Relaxed surfaces of Cu2ZnSiS2Se2 (P1)

Miller indices refer to the conventional cell with roughly a = 5.4 Å, b = 5.4 Å, c = 6.5 Å, alpha = 114.5°, beta = 114.5°, gamma = 90.0°. A slab's termination, or an adsorbate's site, needn't be the most stable one. Unless it was free, the lattice is the bulk crystal's, which may come from another functional.

A (021) slab (12 Cu, 12 S, 12 Se, 6 Si and 6 Zn atoms), relaxed in r2SCAN+rVV10 with the first 16 atoms held:
48
Lattice="5.3887 0 0 0.0071 15.0289 0 0 0 23.8109" pbc="T T F"
Cu 5.378 3.782 10.866
Se 4.006 5.747 10.91
Si 5.31 0.141 10.985
S 4.099 1.927 10.997
Cu 0.126 7.664 10.991
Se 3.947 9.525 11.016
Zn 5.383 11.474 11.046
S 4.081 13.399 10.995
Se 1.308 0.144 12.808
Cu 2.687 13.208 12.764
Cu 2.817 2.061 12.889
Se 1.249 3.922 12.914
Zn 2.685 5.871 12.945
S 1.383 7.796 12.893
Si 2.619 9.567 12.883
S 1.408 11.353 12.895
Se 3.943 1.912 6.808
S 4.076 9.475 6.906
S 3.837 13.012 7.001
Se 3.835 5.703 7.16
Cu 4.762 14.923 7.614
Cu 5.086 3.682 7.779
Zn 5.058 7.608 7.834
Si 4.634 11.29 7.823
Cu 2.869 9.529 8.845
Zn 2.89 2.035 8.902
Se 1.205 11.349 8.954
Cu 2.91 13.341 9.042
Se 1.232 0.106 9.114
S 1.428 3.94 9.125
Si 2.618 5.713 9.073
S 1.502 7.613 9.144
Se 4.06 9.497 14.672
Zn 5.375 0.405 14.825
S 4.051 2.23 14.765
Si 5.338 4.001 14.843
S 4.141 5.806 14.782
Cu 0.199 11.429 14.847
Se 4.042 13.319 14.774
Cu 0.366 7.519 14.931
Cu 2.269 1.998 16.049
Si 2.21 13.269 16.033
Cu 2.339 5.925 16.107
Zn 2.268 9.42 16.249
S 1.396 0.051 16.681
Se 1.114 3.919 16.744
S 1.369 11.555 16.821
Se 1.154 7.662 17.154

A (201) slab (12 Cu, 12 S, 12 Se, 6 Si and 6 Zn atoms), relaxed in r2SCAN+rVV10 with the first 16 atoms held:
48
Lattice="5.3879 0 0 0.1111 15.1142 0 0 0 23.7265" pbc="T T F"
Si 2.818 9.401 10.845
Se 1.355 3.681 10.851
Zn 2.877 5.574 10.893
Se 1.472 7.546 10.852
S 1.568 11.161 10.875
Cu 2.68 13.13 10.89
Cu 2.772 1.698 10.985
S 1.455 15.024 10.993
Se 4.105 9.316 12.739
Se 4.221 13.18 12.739
Si 0.18 15.035 12.733
S 4.206 1.682 12.763
Cu 5.318 3.65 12.778
Zn 0.238 11.209 12.781
S 4.093 5.544 12.881
Cu 0.134 7.333 12.873
Se 1.31 7.45 6.592
Se 1.452 11.347 6.947
S 1.197 3.764 7.142
S 1.558 14.942 7.091
Cu 2.192 1.839 7.608
Cu 2.394 5.648 7.647
Zn 2.434 9.151 7.595
Si 2.429 13.162 7.737
Cu 0.297 7.402 8.725
Si 0.091 3.835 8.911
Zn 0.12 0.098 9.021
Se 4.084 1.972 8.98
S 4.222 5.597 8.977
Cu 0.192 11.054 9.041
Se 4.228 13.118 9.026
S 4.119 9.297 9.134
Se 1.498 3.668 14.615
Si 2.789 5.533 14.627
S 1.647 7.416 14.575
Se 1.502 14.923 14.608
Cu 2.858 9.411 14.811
S 1.339 11.193 14.817
Cu 3.033 12.913 14.842
Zn 3.054 1.72 14.872
Zn 5.211 7.432 15.887
Si 4.877 11.313 15.898
Cu 5.069 3.457 16.093
Cu 5.056 14.94 16.138
Se 3.961 5.549 16.571
Se 4.177 9.398 16.843
S 4.169 13.025 16.808
S 4.057 1.685 16.859

A (-111) slab (8 Cu, 8 S, 8 Se, 4 Si and 4 Zn atoms), relaxed in r2SCAN+rVV10 with the first 10 atoms held:
32
Lattice="6.4988 0 0 -0.0438 7.6201 0 0 0 26.4631" pbc="T T F"
Cu 2.229 3.717 11.005
Cu 5.482 5.842 11.029
Se 2.214 0.069 13.185
Se 5.464 1.994 13.306
S 2.323 3.821 13.29
S 5.379 5.642 13.278
Si 4.36 3.878 13.997
Zn 1.093 5.674 13.987
Cu 1.215 2.044 14.133
Cu 4.417 7.539 14.109
Se 0.854 2.036 6.843
S 4.309 3.786 6.999
S 0.769 5.638 7.004
Si 6.323 3.842 7.778
Zn 2.79 5.192 7.922
Cu 0.473 0.02 8
Cu 2.868 2.414 8.036
Se 6.46 3.876 10.087
S 0.12 0.015 10.22
S 3.188 1.806 10.152
Se 3.239 5.828 10.189
Si 2.149 0.068 10.902
Zn 5.395 1.887 10.881
Se 4.385 3.884 16.31
S 4.691 0.061 16.372
S 1.15 1.759 16.388
Se 1.116 5.818 16.44
Cu 0.201 3.693 16.59
Cu 3.383 5.967 16.604
Zn 3.339 1.777 16.71
Si 0.131 0.08 17.433
Se 0.12 0.172 19.521

A (1-11) slab (8 Cu, 8 S, 8 Se, 4 Si and 4 Zn atoms), relaxed in r2SCAN+rVV10 with the first 10 atoms held:
32
Lattice="6.5476 0 0 -0.0421 7.6201 0 0 0 26.3565" pbc="T T F"
Zn 5.374 1.814 12.297
Si 2.081 3.829 12.308
Cu 5.245 5.804 12.439
Cu 1.979 7.489 12.416
Se 3.094 1.943 13.124
Se 6.468 3.829 13.075
S 3.079 5.592 13.054
S 6.39 7.58 13.232
Si 6.408 0.006 15.389
Zn 3.111 5.612 15.378
S 4.483 0.175 6.96
Si 4.417 0.112 8.912
Zn 1.027 5.798 9.693
Cu 0.94 1.956 9.773
Cu 4.259 3.738 9.789
Se 2.3 0.11 9.972
S 5.334 1.83 9.974
Se 5.271 5.833 10
S 2.073 3.818 10.142
Cu 3.025 2.015 15.516
Cu 6.294 3.713 15.538
Se 4.248 0.023 16.107
S 0.863 1.782 16.109
S 4.133 3.768 16.35
Se 0.858 5.781 16.256
Zn 0.455 2.298 18.292
Cu 4.624 7.38 18.416
Si 4.021 3.79 18.534
Cu 0.358 5.183 18.467
Se 4.982 1.879 19.445
S 4.944 5.47 19.449
Se 1.922 3.741 19.462

A (11-2) slab (8 Cu, 8 S, 8 Se, 4 Si and 4 Zn atoms), relaxed in r2SCAN+rVV10 with the first 10 atoms held:
32
Lattice="6.5447 0 0 -0.048 7.6201 0 0 0 26.3184" pbc="T T F"
Si 4.43 3.777 12.312
Cu 1.101 5.846 12.256
Cu 4.539 0.103 12.434
Zn 1.234 1.859 12.4
S 3.457 2.013 13.084
Se 0.041 3.861 13.083
Se 3.362 5.661 13.063
S 0.082 7.611 13.235
Cu 3.364 2.05 15.339
Si 0.101 7.601 15.394
S 2.025 7.482 6.957
Si 2.097 7.559 8.908
Cu 5.483 1.937 9.749
Zn 5.537 5.776 9.725
Cu 2.25 3.937 9.809
Se 4.249 0.029 9.976
Se 1.213 1.844 9.951
S 1.194 5.846 9.996
S 4.435 3.814 10.146
Zn 3.429 5.649 15.482
Cu 0.213 3.921 15.56
Se 2.3 0.056 16.123
Se 5.602 1.846 16.158
S 5.651 5.847 16.163
S 2.376 3.807 16.355
Cu 6.05 5.287 18.25
Cu 1.874 0.021 18.448
Zn 6.087 2.431 18.422
Si 2.472 3.824 18.541
S 1.556 2.039 19.355
Se 4.567 3.902 19.473
Se 1.459 5.612 19.528

A (-111) slab (12 Cu, 12 S, 12 Se, 6 Si and 6 Zn atoms), relaxed in r2SCAN+rVV10 with the first 16 atoms held:
48
Lattice="6.4988 0 0 -0.0438 7.6201 0 0 0 32.6715" pbc="T T F"
Se 5.464 1.994 13.306
S 2.323 3.821 13.29
S 5.379 5.642 13.278
Si 4.36 3.878 13.997
Zn 1.093 5.674 13.987
Cu 1.215 2.044 14.133
Cu 4.417 7.539 14.109
Se 4.401 3.891 16.289
S 4.554 0.023 16.394
S 1.111 1.844 16.383
Se 1.153 5.816 16.41
Si 0.093 0.08 17.102
Zn 3.324 1.876 17.091
Cu 0.149 3.741 17.213
Cu 3.402 5.867 17.237
Se 0.134 0.093 19.393
Se 0.864 2.029 6.841
S 4.314 3.782 7.003
S 0.778 5.633 7.006
Si 6.33 3.836 7.775
Zn 2.795 5.186 7.931
Cu 0.492 0.016 8.004
Cu 2.874 2.405 8.041
Se 6.473 3.858 10.083
S 0.136 0.002 10.225
S 3.199 1.806 10.16
Se 3.266 5.839 10.189
Si 2.162 0.069 10.914
Zn 5.408 1.871 10.885
Cu 2.251 3.743 10.968
Cu 5.515 5.815 11.036
Se 2.224 0.069 13.201
Se 3.417 2.03 19.506
S 0.244 3.863 19.494
S 3.34 5.651 19.481
Si 2.283 3.904 20.172
Zn 5.53 5.711 20.319
Cu 2.351 7.554 20.256
Cu 5.659 2.09 20.403
S 2.62 0.084 22.519
Se 2.304 3.911 22.49
S 5.575 1.789 22.642
Cu 4.611 3.72 22.81
Se 5.543 5.844 22.755
Cu 1.317 5.995 22.824
Zn 1.276 1.799 22.9
Si 4.504 0.125 23.664
Se 4.377 0.255 25.747

A (1-11) slab (12 Cu, 12 S, 12 Se, 6 Si and 6 Zn atoms), relaxed in r2SCAN+rVV10 with the first 16 atoms held:
48
Lattice="6.5476 0 0 -0.0421 7.6201 0 0 0 32.5186" pbc="T T F"
S 6.39 7.58 13.232
Si 6.408 0.006 15.389
Zn 3.111 5.612 15.378
Cu 3.024 1.981 15.52
Cu 6.306 3.666 15.497
S 0.859 1.769 16.135
Se 4.248 0.006 16.156
Se 0.831 5.74 16.206
S 4.169 3.757 16.313
Zn 0.891 1.788 18.459
Si 4.145 3.803 18.47
Cu 0.762 5.778 18.601
Cu 4.044 7.463 18.578
Se 1.986 3.803 19.237
S 5.144 5.566 19.216
Se 5.158 1.917 19.287
S 4.491 0.217 6.932
Si 4.421 0.132 8.882
Zn 1.033 5.788 9.722
Cu 0.933 1.972 9.787
Cu 4.24 3.74 9.802
Se 2.291 0.12 9.918
Se 5.266 5.833 9.943
S 5.328 1.84 9.966
S 2.066 3.818 10.201
Zn 5.381 1.816 12.281
Cu 5.242 5.81 12.349
Cu 1.973 7.509 12.329
Si 2.072 3.832 12.375
Se 3.096 1.941 13.139
Se 6.449 3.847 13.098
S 3.08 5.613 13.051
S 1.918 7.552 19.374
Zn 5.201 5.533 21.54
Si 1.866 7.61 21.526
Cu 5.078 1.96 21.678
Cu 1.817 3.701 21.704
S 2.916 1.757 22.262
Se 6.263 7.591 22.259
Se 2.93 5.768 22.396
S 6.202 3.702 22.514
Zn 2.515 2.259 24.451
Cu 2.419 5.149 24.596
Cu 0.141 7.333 24.568
Si 6.083 3.741 24.697
Se 0.497 1.83 25.606
Se 3.979 3.711 25.613
S 0.464 5.422 25.601

A (11-2) slab (12 Cu, 12 S, 12 Se, 6 Si and 6 Zn atoms), relaxed in r2SCAN+rVV10 with the first 16 atoms held:
48
Lattice="6.5447 0 0 -0.048 7.6201 0 0 0 32.4833" pbc="T T F"
S 0.082 7.611 13.235
Cu 3.364 2.05 15.339
Si 0.101 7.601 15.394
Cu 0.21 3.928 15.516
Zn 3.449 5.684 15.482
Se 5.626 1.865 16.145
Se 2.304 0.066 16.165
S 5.672 5.837 16.166
S 2.346 3.816 16.317
Cu 5.58 5.875 18.421
Si 2.364 3.806 18.477
Cu 2.474 0.132 18.599
Zn 5.713 1.888 18.565
S 1.391 2.042 19.248
Se 4.52 3.891 19.247
Se 1.297 5.69 19.228
S 2.008 7.417 6.925
Si 2.088 7.52 8.874
Cu 5.483 1.925 9.776
Cu 2.27 3.928 9.818
Zn 5.537 5.745 9.77
Se 4.254 0.01 9.917
Se 1.218 1.836 9.878
S 1.198 5.826 9.999
S 4.442 3.795 10.207
Cu 4.549 0.102 12.341
Zn 1.236 1.838 12.304
Cu 1.096 5.825 12.253
Si 4.438 3.763 12.382
S 3.449 1.99 13.088
Se 0.059 3.834 13.107
Se 3.368 5.663 13.073
S 4.599 0.022 19.382
Cu 1.27 2.118 21.495
Si 4.599 7.618 21.536
Zn 1.378 5.687 21.645
Cu 4.688 3.93 21.728
Se 0.245 0.096 22.277
Se 3.53 1.857 22.305
S 3.6 5.871 22.32
S 0.307 3.858 22.522
Cu 3.991 5.322 24.413
Cu 6.354 0.048 24.603
Zn 4.026 2.458 24.559
Si 0.411 3.858 24.707
S 6.035 2.069 25.507
Se 2.511 3.925 25.627
Se 5.942 5.645 25.696
